Relaxed crystal structures

NaN (Immm), relaxed in r2SCAN:
{"group": "Immm", "cell": {"a": 3.694, "b": 5.024, "c": 12.512}, "sites": [["Na", "2a", 0, 0, 0], ["Na", "2c", 0.5, 0.5, 0], ["Na", "4i", 0, 0, 0.2483], ["N", "8l", 0, 0.3734, 0.1268]]}

Ca2N (Fd-3m), relaxed in r2SCAN:
{"group": "Fd-3m", "origin": 2, "cell": {"a": 10.34}, "sites": [["Ca", "32e", 0.2348, 0.2348, 0.2348], ["N", "16c", 0, 0, 0]]}

Ca4Mg2N3 (P-3m1), relaxed in r2SCAN:
{"group": "P-3m1", "cell": {"a": 3.581, "c": 15.716}, "sites": [["N", "1a", 0, 0, 0], ["Ca", "2d", "1/3", "2/3", 0.0792], ["Ca", "2c", 0, 0, 0.3075], ["N", "2d", "1/3", "2/3", 0.4112], ["Mg", "2d", "1/3", "2/3", 0.5538]]}

Ca2CuN2 (I4/mmm), relaxed in r2SCAN:
{"group": "I4/mmm", "cell": {"a": 3.542, "c": 12.274}, "sites": [["Ca", "4e", 0, 0, 0.3437], ["Cu", "2a", 0, 0, 0], ["N", "4e", 0, 0, 0.1459]]}

Li5Zr2N4 (P-3m1), relaxed in r2SCAN:
{"group": "P-3m1", "cell": {"a": 3.29, "c": 11.083}, "sites": [["Li", "1a", 0, 0, 0], ["Li", "2d", "1/3", "2/3", 0.9203], ["Li", "2d", "1/3", "2/3", 0.4427], ["Zr", "2c", 0, 0, 0.2572], ["N", "2d", "1/3", "2/3", 0.1262], ["N", "2d", "1/3", "2/3", 0.6348]]}

Ca2N (I41/amd), relaxed in r2SCAN:
{"group": "I4_1/amd", "origin": 1, "cell": {"a": 4.936, "c": 11.03}, "sites": [["N", "4a", 0, 0, 0], ["Ca", "8e", 0, 0, 0.2167]]}

Ca2N (P-3m1), relaxed in PBEsol:
{"group": "P-3m1", "cell": {"a": 3.555, "c": 6.379}, "sites": [["Ca", "2d", "1/3", "2/3", 0.1951], ["N", "1a", 0, 0, 0]]}

Ca2N (P-3m1), relaxed in r2SCAN:
{"group": "P-3m1", "cell": {"a": 3.589, "c": 6.467}, "sites": [["Ca", "2d", "1/3", "2/3", 0.1926], ["N", "1a", 0, 0, 0]]}
